Relaxed point defects in Mo3C2 (R-3c)

Each is one defect in a periodic cell, named by the atoms that it adds and removes. Nearby atoms may have rearranged, and its site needn't be the most stable one. Unless it was free, the lattice is the bulk crystal's, which may come from another functional.

One interstitial S atom (C32Mo48S), relaxed in r2SCAN with the lattice free:
81
Lattice="5.1726 8.9592 0 0 -17.9184 0 0 -29.864 -10.211" pbc="T T T"
C 0.002 -35.826 -10.108
C 5.169 -35.804 -10.108
C 2.567 -31.34 -10.108
Mo 0.719 -40.313 -9.104
Mo 3.524 -23.98 -9.104
Mo 3.495 -20.758 -9.104
Mo 3.43 -29.807 -8.956
Mo 0.892 -28.359 -8.956
Mo 3.415 -26.885 -8.956
Mo 0.926 -37.309 -8.948
Mo 3.408 -35.86 -8.936
Mo 0.834 -34.273 -8.936
Mo 3.495 -32.837 -8.936
Mo 0.82 -31.399 -8.948
Mo 0.819 -25.302 -8.948
C 0.004 -38.784 -7.761
C 2.579 -34.323 -7.753
C 0.003 -29.863 -7.76
C 2.557 -25.363 -7.76
S 2.579 -22.378 -7.669
C 2.579 -28.35 -7.585
C 5.154 -23.89 -7.577
C 2.601 -19.392 -7.577
C 5.155 -14.892 -7.577
Mo 1.728 -32.867 -6.382
Mo 1.663 -29.836 -6.402
Mo 4.324 -28.401 -6.402
Mo 1.751 -26.814 -6.402
Mo 4.232 -25.365 -6.39
Mo 4.34 -19.453 -6.39
Mo 1.743 -17.87 -6.382
Mo 4.266 -16.396 -6.382
Mo 4.339 -13.356 -6.39
Mo 1.664 -23.997 -6.234
Mo 4.439 -22.361 -6.234
Mo 1.634 -20.775 -6.234
C 5.162 -17.91 -5.23
C 2.592 -13.415 -5.23
C 5.156 -8.93 -5.23
C 2.579 -22.378 -5.087
C 0.026 -29.825 -4.987
C 2.579 -25.402 -4.987
C 2.579 -16.405 -5.02
C 5.133 -11.906 -4.987
Mo 3.499 -17.9 -3.863
Mo 0.824 -16.454 -3.863
Mo 3.414 -14.86 -3.863
Mo 0.808 -25.425 -3.808
Mo 0.874 -22.368 -3.801
Mo 3.44 -20.906 -3.801
Mo 0.825 -19.32 -3.808
Mo 0.931 -13.428 -3.808
Mo 3.42 -11.992 -3.817
Mo 0.807 -10.38 -3.817
Mo 3.51 -8.923 -3.817
Mo 3.423 -5.941 -3.801
C 2.57 -19.363 -2.681
C 0.022 -14.918 -2.681
C 5.146 -14.933 -2.681
C 2.579 -10.432 -2.701
C 0.012 -17.876 -2.446
C 2.588 -13.446 -2.446
C 2.579 -4.459 -2.426
C 5.137 0.026 -2.446
Mo 1.745 -17.949 -1.264
Mo 1.659 -14.91 -1.264
Mo 4.333 -13.489 -1.319
Mo 1.718 -11.904 -1.326
Mo 4.284 -10.442 -1.326
Mo 1.735 -8.95 -1.326
Mo 4.35 -7.384 -1.319
Mo 1.648 -5.968 -1.31
Mo 4.351 -4.511 -1.31
Mo 1.738 -2.899 -1.31
Mo 4.227 -1.463 -1.319
Mo 4.334 1.563 -1.264
C 2.579 -7.408 -0.14
C 0.026 -2.985 -0.14
C 5.132 -2.985 -0.14
C 2.579 1.514 -0.107
C 2.579 -10.432 -0.04
